Relaxed structures: P-6m2 MoC(10-10) on Fm-3m SnF3(100)

9 cells of MoC(10-10) on 2 of SnF3(100), with [1-210] along [001]; the film is strained by +2.6% and −0.5% in the plane and −0.7% along its normal. The learned potential PET-MAD placed the film on the substrate, for up to three pairs of terminations. DFT then relaxed up to 6 Å on each side of the interface, with the rest of the substrate held and the rest of the film rigid, and the same atoms of each slab alone.

The interface (45 C, 60 F, 45 Mo and 20 Sn atoms), relaxed in r2SCAN+rVV10:
170
Lattice="6.1395 6.1395 0 -6.1395 6.1395 0 0 0 46.08" pbc="T T F"
F -0.054 0.199 6.918
F -0.054 6.338 6.918
F 1.417 4.397 8.538
F 1.417 10.536 8.538
F -1.433 4.386 8.574
Sn -3.058 8.767 8.601
Sn 3.081 8.767 8.601
F -1.433 10.525 8.574
Sn -0.009 5.793 8.747
Sn -0.009 11.933 8.747
F -4.74 7.167 9.21
F -1.421 7.159 9.247
F 1.4 7.167 9.21
F 4.718 7.159 9.247
F 0.011 5.295 10.669
F -3.071 9.187 10.744
F 3.069 9.187 10.744
F 0.011 11.434 10.669
Sn 0 0 12.773
F -1.668 1.667 12.773
F 1.668 1.667 12.773
Sn -3.07 3.07 12.773
Sn 3.07 3.07 12.773
F -4.472 4.472 12.773
F -1.667 4.472 12.773
F 1.667 4.472 12.773
F 4.472 4.472 12.773
Sn 0 6.14 12.773
F -1.667 7.807 12.773
F 1.667 7.807 12.773
F -3.07 3.07 14.756
F 3.07 3.07 14.756
F 0 0 15.131
F 0 6.14 15.131
Sn 0 0 17.114
F -1.402 1.402 17.114
F 1.402 1.402 17.114
Sn -3.07 3.07 17.114
Sn 3.07 3.07 17.114
F -4.737 4.737 17.114
F -1.402 4.737 17.114
F 1.402 4.737 17.114
F 4.737 4.737 17.114
Sn 0 6.14 17.114
F -1.402 7.542 17.114
F 1.402 7.542 17.114
F 0 0 19.097
F 0 6.14 19.097
F -3.07 3.07 19.473
F 3.07 3.07 19.473
Sn 0 0 21.456
F -1.667 1.667 21.456
F 1.667 1.667 21.456
Sn -3.07 3.07 21.456
Sn 3.07 3.07 21.456
F -4.472 4.472 21.456
F -1.667 4.472 21.456
F 1.667 4.472 21.456
F 4.472 4.472 21.456
Sn 0 6.14 21.456
F -1.667 7.807 21.456
F 1.667 7.807 21.456
F -3.075 9.192 23.416
F 3.07 9.177 23.458
F -0.206 1.027 23.678
F 0.279 7.105 23.709
F -1.656 5.298 24.387
F -4.404 5.35 24.383
F -0.927 11.028 25.157
F 0.977 4.864 25.269
Sn -3.056 4.004 25.411
Sn -5.865 6.406 25.411
Sn -0.241 6.385 25.447
F 1.659 1.691 25.683
F -1.641 7.798 25.671
Sn 3.082 3.433 25.922
F -1.001 1.314 26.438
F 1.012 7.46 26.478
F -4.962 5.354 26.846
F -1.198 5.34 26.856
C 3.051 3.292 28.446
C 1.048 5.335 28.647
C 1.026 1.296 28.705
C -1.035 3.295 28.749
C 5.071 5.344 28.657
C -1.053 7.436 28.701
C 3.06 7.402 28.747
C -3.085 5.37 28.789
C 0.995 9.443 28.761
Mo -1.039 1.266 29.224
Mo 1.021 3.315 29.235
Mo -5.142 5.369 29.229
Mo -1.024 5.368 29.228
Mo 3.054 5.353 29.238
Mo -3.083 7.415 29.246
Mo 1.001 7.394 29.228
Mo -1.041 9.453 29.237
Mo -3.081 3.314 29.26
C -0.013 0.238 30.933
C 2.031 2.29 30.944
C -0.019 4.346 30.938
C 4.078 4.336 30.935
C -2.05 6.374 30.95
C 2.031 6.384 30.945
C -2.055 2.284 30.964
C -4.118 4.346 30.957
C -0.007 8.424 30.955
Mo 2.033 4.336 31.747
Mo -2.06 8.43 31.747
Mo -0.014 2.288 31.751
Mo -2.06 4.337 31.751
Mo -4.109 6.384 31.753
Mo -0.012 6.384 31.75
Mo 4.08 6.38 31.752
Mo 2.032 8.429 31.751
Mo -0.018 10.477 31.753
C 1.01 1.267 33.419
C -1.036 3.313 33.419
C 3.057 3.313 33.419
C -3.083 5.36 33.419
C 1.01 5.36 33.419
C 5.103 5.36 33.419
C -1.036 7.406 33.419
C 3.057 7.406 33.419
C 1.01 9.453 33.419
Mo -1.039 1.268 34.252
Mo -3.085 3.314 34.252
Mo 1.008 3.314 34.252
Mo -5.132 5.361 34.252
Mo -1.039 5.361 34.252
Mo 3.054 5.361 34.252
Mo -3.085 7.407 34.252
Mo 1.008 7.407 34.252
Mo -1.039 9.454 34.252
C -0.016 0.245 35.922
C -2.063 2.292 35.922
C 2.03 2.292 35.922
C -4.11 4.338 35.922
C -0.016 4.338 35.922
C 4.077 4.338 35.922
C -2.063 6.385 35.922
C 2.03 6.385 35.922
C -0.016 8.431 35.922
Mo -0.017 2.293 36.755
Mo -2.063 4.339 36.755
Mo 2.03 4.339 36.755
Mo -4.11 6.386 36.755
Mo -0.017 6.386 36.755
Mo 4.076 6.386 36.755
Mo -2.063 8.432 36.755
Mo 2.03 8.432 36.755
Mo -0.017 10.479 36.755
C 1.005 1.268 38.495
C -1.042 3.314 38.495
C 3.051 3.314 38.495
C -3.088 5.361 38.495
C 1.005 5.361 38.495
C 5.098 5.361 38.495
C -1.042 7.407 38.495
C 3.051 7.407 38.495
C 1.005 9.454 38.495
Mo -1.042 1.269 39.161
Mo -3.088 3.316 39.161
Mo 1.005 3.316 39.161
Mo -5.135 5.362 39.161
Mo -1.042 5.362 39.161
Mo 3.052 5.362 39.161
Mo -3.088 7.409 39.161
Mo 1.005 7.409 39.161
Mo -1.042 9.455 39.161

The strained slab of P-6m2 MoC(10-10) alone (45 C and 45 Mo atoms), relaxed in r2SCAN+rVV10:
90
Lattice="6.1395 6.1395 0 -6.1395 6.1395 0 0 0 24" pbc="T T F"
C 1.006 1.285 6.745
C -1.041 3.331 6.745
C 3.052 3.331 6.745
C -3.087 5.378 6.745
C 1.006 5.378 6.745
C 5.099 5.378 6.745
C -1.041 7.424 6.745
C 3.052 7.424 6.745
C 1.006 9.471 6.745
Mo -1.043 1.288 7.303
Mo -3.09 3.334 7.303
Mo 1.003 3.334 7.303
Mo -5.136 5.381 7.303
Mo -1.043 5.381 7.303
Mo 3.05 5.381 7.303
Mo -3.09 7.427 7.303
Mo 1.003 7.427 7.303
Mo -1.043 9.474 7.303
C -0.017 0.261 9.008
C -2.063 2.307 9.008
C 2.03 2.307 9.008
C -4.11 4.354 9.008
C -0.017 4.354 9.008
C 4.076 4.354 9.008
C -2.063 6.4 9.008
C 2.03 6.4 9.008
C -0.017 8.447 9.008
Mo -0.016 2.307 9.813
Mo -2.063 4.353 9.813
Mo 2.03 4.353 9.813
Mo -4.109 6.4 9.813
Mo -0.016 6.4 9.813
Mo 4.077 6.4 9.813
Mo -2.063 8.446 9.813
Mo 2.03 8.446 9.813
Mo -0.016 10.493 9.813
C 1.008 1.284 11.482
C -1.039 3.33 11.482
C 3.054 3.33 11.482
C -3.085 5.377 11.482
C 1.008 5.377 11.482
C 5.101 5.377 11.482
C -1.039 7.423 11.482
C 3.054 7.423 11.482
C 1.008 9.47 11.482
Mo -1.041 1.284 12.314
Mo -3.088 3.331 12.314
Mo 1.005 3.331 12.314
Mo -5.134 5.377 12.314
Mo -1.041 5.377 12.314
Mo 3.052 5.377 12.314
Mo -3.088 7.424 12.314
Mo 1.005 7.424 12.314
Mo -1.041 9.47 12.314
C -0.019 0.262 13.984
C -2.066 2.308 13.984
C 2.027 2.309 13.984
C -4.112 4.355 13.984
C -0.019 4.355 13.984
C 4.074 4.355 13.984
C -2.066 6.402 13.984
C 2.027 6.402 13.984
C -0.019 8.448 13.984
Mo -0.02 2.31 14.818
Mo -2.066 4.356 14.818
Mo 2.027 4.356 14.818
Mo -4.113 6.403 14.818
Mo -0.02 6.403 14.818
Mo 4.073 6.403 14.818
Mo -2.066 8.449 14.818
Mo 2.027 8.449 14.818
Mo -0.02 10.496 14.818
C 1.002 1.285 16.558
C -1.044 3.331 16.558
C 3.048 3.331 16.558
C -3.091 5.378 16.558
C 1.002 5.378 16.558
C 5.095 5.378 16.558
C -1.045 7.424 16.558
C 3.048 7.424 16.558
C 1.002 9.471 16.558
Mo -1.044 1.286 17.224
Mo -3.091 3.332 17.224
Mo 1.002 3.332 17.224
Mo -5.137 5.379 17.224
Mo -1.044 5.379 17.224
Mo 3.049 5.379 17.224
Mo -3.091 7.426 17.224
Mo 1.002 7.426 17.224
Mo -1.044 9.472 17.224
